Relaxed surfaces of C3Ti4As (P63/mmc)

Miller indices refer to the conventional cell with roughly a = 3.1 Å, c = 21.7 Å. A slab's termination, or an adsorbate's site, needn't be the most stable one. Unless it was free, the lattice is the bulk crystal's, which may come from another functional.

A (0001) slab with As4C2Ti4 beyond the crystal's formula (8 As, 14 C and 20 Ti atoms), relaxed in PBEsol:
42
Lattice="3.0921 0 0 0 5.3557 0 0 0 47.6765" pbc="T T F"
As 1.546 0.885 9.633
As 0 3.564 9.633
Ti 0 1.779 11.713
Ti 1.546 4.457 11.713
C 1.546 2.671 12.799
C 0 5.349 12.799
Ti 1.546 0.886 14.068
Ti 0 3.564 14.068
C 0 1.779 15.323
C 1.546 4.457 15.323
Ti 1.546 2.672 16.416
Ti 0 5.35 16.416
As 1.546 0.889 18.342
As 0 3.567 18.343
Ti 1.546 2.677 20.272
Ti 0 5.355 20.272
C 0 1.785 21.349
C 1.546 4.463 21.349
Ti 1.546 0.893 22.647
Ti 0 3.571 22.647
C 0 0.001 23.838
C 1.546 2.679 23.838
Ti 0 1.787 25.03
Ti 1.546 4.465 25.03
C 1.546 0.895 26.328
C 0 3.573 26.328
Ti 0 0.003 27.405
Ti 1.546 2.681 27.405
As 0 1.79 29.334
As 1.546 4.466 29.334
Ti 0 0.005 31.26
Ti 1.546 2.683 31.261
C 1.546 0.898 32.353
C 0 3.575 32.353
Ti 0 1.79 33.609
Ti 1.546 4.468 33.609
C 0 0.005 34.877
C 1.546 2.683 34.878
Ti 1.546 0.897 35.963
Ti 0 3.575 35.963
As 0 1.79 38.043
As 1.546 4.468 38.044

A (0001) slab with As beyond the crystal's formula (3 As, 6 C and 8 Ti atoms), relaxed in PBEsol:
17
Lattice="3.0921 0 0 -1.5461 2.6778 0 0 0 36.6843" pbc="T T F"
As 0 1.785 7.186
Ti 0 0 9.266
C 1.546 0.893 10.34
Ti 0 1.785 11.647
C 0 0 12.837
Ti 1.546 0.893 14.031
C 0 1.785 15.327
Ti 0 0 16.407
As 1.546 0.893 18.342
Ti 0 0 20.277
C 0 1.785 21.357
Ti 1.546 0.893 22.653
C 0 0 23.848
Ti 0 1.785 25.037
C 1.546 0.893 26.345
Ti 0 0 27.418
As 0 1.785 29.498

A (0001) slab (4 As, 12 C and 16 Ti atoms), relaxed in PBEsol:
32
Lattice="3.0921 0 0 0 5.3557 0 0 0 36.6843" pbc="T T F"
As 1.546 0.985 7.364
Ti 0 0.022 9.289
Ti 1.546 2.631 9.306
C 1.546 4.457 10.324
C 0 1.784 10.358
Ti 1.546 0.882 11.678
Ti 0 3.571 11.66
C 1.546 2.672 12.846
C 0 5.349 12.849
Ti 0 1.781 14.04
Ti 1.546 4.457 14.039
C 1.546 0.887 15.338
C 0 3.565 15.339
Ti 1.546 2.672 16.412
Ti 0 5.35 16.412
As 0 1.781 18.342
As 1.546 4.458 18.342
Ti 1.546 2.672 20.273
Ti 0 5.35 20.273
C 1.546 0.887 21.345
C 0 3.565 21.347
Ti 0 1.779 22.645
Ti 1.546 4.459 22.644
C 1.546 2.671 23.835
C 0 5.35 23.838
Ti 1.546 0.893 25.024
Ti 0 3.56 25.006
C 1.546 4.462 26.326
C 0 1.779 26.361
Ti 1.546 2.7 27.396
Ti 0 5.309 27.379
As 0 3.663 29.32
